Relaxed structures from a DFT study of the fcc Ir(111) / 4 atomic planes of rock-salt HfN(001) / fcc Ir(111) junction

They can include metastable forms and reference structures, such as a clean host or a free molecule. Learned potentials proposed many of the starting structures, and made any amorphous part.

The stack (Hf12Ir50N12), relaxed in r2SCAN under constraints:
74
Lattice="4.6479 0 0 -2.3239 6.794 0 0 0 44" pbc="T T F"
Ir 3.123 0 6.5
Ir 0.799 1.359 6.5
Ir 3.123 2.718 6.5
Ir 0.799 4.076 6.5
Ir -1.525 5.435 6.5
Ir 1.569 0 8.728
Ir 3.893 1.359 8.728
Ir 1.569 2.718 8.728
Ir -0.755 4.076 8.728
Ir 1.569 5.435 8.728
Ir 2.339 1.355 10.941
Ir 0.015 2.72 10.94
Ir 2.34 4.075 10.929
Ir 0.016 5.435 10.926
Ir -2.308 6.793 10.93
Ir -1.53 5.436 13.148
Ir 3.117 0 13.166
Ir 0.777 1.356 13.157
Ir 3.104 2.721 13.156
Ir 0.794 4.076 13.164
Ir 3.889 1.385 15.42
Ir 1.564 2.691 15.412
Ir -0.773 4.106 15.398
Ir 1.554 5.426 15.413
Ir -0.774 6.774 15.397
Hf 0.455 0.975 17.775
Hf 2.759 3.228 17.769
Hf 0.333 5.497 17.782
N 2.717 0.968 18.369
N 0.403 3.236 18.367
N 2.744 5.497 18.371
Hf 2.744 0.97 20.403
Hf 0.41 3.232 20.402
Hf 2.716 5.498 20.403
N 0.399 0.969 20.53
N 2.731 3.233 20.533
N 0.416 5.498 20.531
N 2.722 0.968 22.781
N 0.408 3.234 22.779
N 2.739 5.498 22.782
Hf 0.422 0.969 22.909
Hf 2.728 3.234 22.91
Hf 0.394 5.497 22.909
N 0.394 0.97 24.941
N 2.736 3.231 24.945
N 0.421 5.498 24.943
Hf 2.805 0.97 25.53
Hf 0.379 3.238 25.543
Hf 2.683 5.491 25.537
Ir 1.584 1.039 27.899
Ir -0.736 2.36 27.915
Ir 1.574 3.774 27.9
Ir -0.751 5.081 27.892
Ir 1.588 6.486 27.915
Ir 2.344 2.389 30.148
Ir 0.021 6.466 30.146
Ir 0.021 1.03 30.164
Ir 0.034 3.745 30.156
Ir 2.361 5.109 30.155
Ir 3.122 1.031 32.386
Ir 0.798 2.39 32.383
Ir 3.123 3.746 32.373
Ir 0.799 5.11 32.372
Ir -1.526 6.467 32.382
Ir 1.569 1.03 34.585
Ir -0.755 2.389 34.585
Ir 1.569 3.748 34.585
Ir -0.755 5.107 34.585
Ir 1.569 6.466 34.585
Ir 0.015 1.03 36.813
Ir 2.339 2.389 36.813
Ir 0.015 3.748 36.813
Ir 2.339 5.107 36.813
Ir 0.015 6.466 36.813

The stack (Hf12Ir50N12), relaxed in r2SCAN under constraints:
74
Lattice="4.6479 0 0 -2.3239 6.794 0 0 0 44" pbc="T T F"
Ir 3.123 0 6.5
Ir 0.799 1.359 6.5
Ir 3.123 2.718 6.5
Ir 0.799 4.076 6.5
Ir -1.525 5.435 6.5
Ir 1.569 0 8.728
Ir 3.893 1.359 8.728
Ir 1.569 2.718 8.728
Ir -0.755 4.076 8.728
Ir 1.569 5.435 8.728
Ir 2.337 1.359 10.942
Ir 0.015 2.719 10.934
Ir 2.339 4.075 10.927
Ir 0.016 5.435 10.927
Ir -2.309 6.791 10.936
Ir 0.772 1.36 13.159
Ir 3.113 2.719 13.164
Ir 0.794 4.074 13.153
Ir -1.53 5.438 13.157
Ir 0.786 6.792 13.161
Ir 1.558 0.014 15.403
Ir 3.891 1.351 15.435
Ir 1.554 2.715 15.401
Ir -0.77 4.117 15.407
Ir 1.553 5.392 15.403
Hf 0.484 1.438 17.787
Hf 2.687 3.706 17.772
Hf 0.387 5.969 17.766
N 2.715 1.439 18.369
N 0.415 3.709 18.367
N -1.908 5.965 18.367
Hf 2.751 1.44 20.402
Hf 0.405 3.706 20.4
Hf -1.923 5.968 20.4
N 0.4 1.44 20.525
N 2.737 3.705 20.533
N 0.418 5.97 20.535
N 2.723 1.44 22.772
N 0.411 3.705 22.773
N -1.906 5.97 22.783
Hf 0.421 1.442 22.91
Hf 2.734 3.704 22.91
Hf 0.395 5.969 22.907
N 0.401 1.447 24.942
N 2.735 3.7 24.943
N 0.43 5.97 24.94
Hf 2.771 1.44 25.547
Hf 0.442 3.705 25.548
Hf -1.986 5.969 25.526
Ir 3.923 0.518 27.904
Ir 1.598 1.929 27.905
Ir -0.726 3.201 27.906
Ir 1.599 4.613 27.902
Ir -0.735 5.961 27.864
Ir 2.366 0.527 30.157
Ir 0.029 1.883 30.171
Ir 2.353 3.247 30.171
Ir 0.042 4.604 30.158
Ir 2.386 5.962 30.159
Ir 3.921 0.526 32.385
Ir 1.595 1.884 32.394
Ir -0.729 3.245 32.394
Ir 1.598 4.604 32.385
Ir -0.724 5.962 32.39
Ir 0.827 0.527 34.593
Ir 3.151 1.886 34.593
Ir 0.827 3.245 34.593
Ir -1.497 4.603 34.593
Ir 0.827 5.962 34.593
Ir 2.381 0.527 36.821
Ir 0.057 1.886 36.821
Ir 2.381 3.245 36.821
Ir 0.057 4.603 36.821
Ir 2.381 5.962 36.821

The stack (Hf12Ir50N12), relaxed in r2SCAN under constraints:
74
Lattice="4.6479 0 0 -2.3239 6.794 0 0 0 44" pbc="T T F"
Ir 3.858 1.288 6.5
Ir 1.534 2.646 6.5
Ir -0.79 4.005 6.5
Ir 1.534 5.364 6.5
Ir -0.79 6.723 6.5
Ir 2.303 1.288 8.728
Ir -0.021 2.646 8.728
Ir 2.303 4.005 8.728
Ir -0.021 5.364 8.728
Ir 2.303 6.723 8.728
Ir 0.747 1.286 10.925
Ir 3.072 2.647 10.927
Ir 0.75 4.005 10.935
Ir -1.571 5.364 10.93
Ir 0.75 6.721 10.935
Ir 3.829 1.285 13.146
Ir 1.506 2.649 13.152
Ir -0.803 4.005 13.16
Ir 1.538 5.365 13.161
Ir -0.808 6.723 13.164
Ir 0.751 1.327 15.417
Ir 3.076 2.603 15.412
Ir 0.749 4.022 15.419
Ir 0.754 6.722 15.414
Ir -1.582 5.354 15.453
Hf 1.935 0.943 17.776
Hf -0.418 3.208 17.769
Hf 1.817 5.468 17.791
N 4.211 0.946 18.378
N 1.884 3.2 18.375
N -0.42 5.471 18.379
Hf 4.212 0.943 20.409
Hf 1.892 3.206 20.41
Hf -0.45 5.47 20.413
N 1.888 0.942 20.546
N -0.443 3.206 20.548
N 1.892 5.471 20.537
N 4.214 0.941 22.794
N 1.88 3.206 22.785
N -0.433 5.471 22.782
Hf 1.877 0.941 22.918
Hf -0.429 3.207 22.921
Hf 1.883 5.47 22.921
N 1.902 0.942 24.951
N -0.444 3.212 24.954
N 1.893 5.466 24.954
Hf 4.141 0.939 25.539
Hf 1.935 3.207 25.555
Hf -0.417 5.472 25.562
Ir 0.742 0.847 27.878
Ir 3.078 2.211 27.917
Ir 0.751 3.612 27.914
Ir -1.572 4.887 27.92
Ir 0.75 6.305 27.911
Ir 3.862 0.855 30.171
Ir 1.517 2.214 30.168
Ir -0.818 3.569 30.185
Ir 1.506 4.933 30.18
Ir -0.803 6.29 30.171
Ir 0.753 0.854 32.402
Ir 3.074 2.212 32.397
Ir 0.748 3.571 32.407
Ir -1.576 4.931 32.405
Ir 0.751 6.29 32.397
Ir 2.304 0.855 34.605
Ir -0.02 2.214 34.605
Ir 2.304 3.572 34.605
Ir -0.02 4.931 34.605
Ir 2.304 6.29 34.605
Ir 3.858 0.855 36.833
Ir 1.534 2.214 36.833
Ir -0.79 3.572 36.833
Ir 1.534 4.931 36.833
Ir -0.79 6.29 36.833

One of the parted halves (Hf12Ir25N12), relaxed in r2SCAN with the first 10 atoms held:
49
Lattice="4.6479 0 0 -2.3239 6.794 0 0 0 44" pbc="T T F"
Ir 3.123 0 6.5
Ir 0.799 1.359 6.5
Ir 3.123 2.718 6.5
Ir 0.799 4.076 6.5
Ir -1.525 5.435 6.5
Ir 1.569 0 8.728
Ir 3.893 1.359 8.728
Ir 1.569 2.718 8.728
Ir -0.755 4.076 8.728
Ir 1.569 5.435 8.728
Ir 2.338 1.356 10.942
Ir 0.015 2.719 10.939
Ir 2.34 4.075 10.929
Ir 0.016 5.434 10.927
Ir -2.308 6.792 10.932
Ir -1.53 5.436 13.149
Ir 0.775 1.357 13.159
Ir 3.106 2.72 13.159
Ir 0.794 4.075 13.161
Ir 0.792 6.793 13.166
Ir 3.894 1.378 15.421
Ir 1.565 2.694 15.406
Ir -0.772 4.11 15.396
Ir 1.553 5.412 15.405
Ir -0.771 6.783 15.396
Hf 0.468 1.095 17.803
Hf 2.741 3.352 17.79
Hf 0.343 5.617 17.8
N 2.724 1.089 18.353
N 0.407 3.357 18.352
N -1.91 5.617 18.354
Hf 2.74 1.09 20.418
Hf 0.41 3.354 20.418
Hf 2.726 5.618 20.418
N 0.408 1.089 20.456
N 2.733 3.354 20.46
N 0.41 5.619 20.458
N 2.733 1.088 22.716
N 0.409 3.354 22.716
N -1.915 5.619 22.717
Hf 0.41 1.089 22.77
Hf 2.733 3.354 22.771
Hf 0.409 5.618 22.771
Hf 2.733 1.089 24.887
Hf 0.409 3.354 24.887
Hf -1.915 5.618 24.887
N 0.409 1.088 25.089
N 2.733 3.353 25.091
N 0.41 5.618 25.09

One of the parted halves (Ir25), relaxed in r2SCAN with the first 10 atoms held:
25
Lattice="4.6479 0 0 -2.3239 6.794 0 0 0 44" pbc="T T F"
Ir 1.569 1.03 34.585
Ir -0.755 2.389 34.585
Ir 1.569 3.748 34.585
Ir -0.755 5.107 34.585
Ir 1.569 6.466 34.585
Ir 0.015 1.03 36.813
Ir 2.339 2.389 36.813
Ir 0.015 3.748 36.813
Ir 2.339 5.107 36.813
Ir 0.015 6.466 36.813
Ir 1.586 1.039 27.962
Ir -0.738 2.397 27.962
Ir 1.586 3.756 27.962
Ir -0.739 5.115 27.962
Ir 1.586 6.474 27.962
Ir 0.03 1.037 30.144
Ir 2.354 2.396 30.145
Ir 0.03 3.754 30.143
Ir 2.354 5.113 30.144
Ir 0.031 6.472 30.144
Ir 3.125 1.034 32.368
Ir 0.8 2.393 32.368
Ir 3.124 3.751 32.369
Ir 0.8 5.11 32.368
Ir -1.524 6.469 32.369
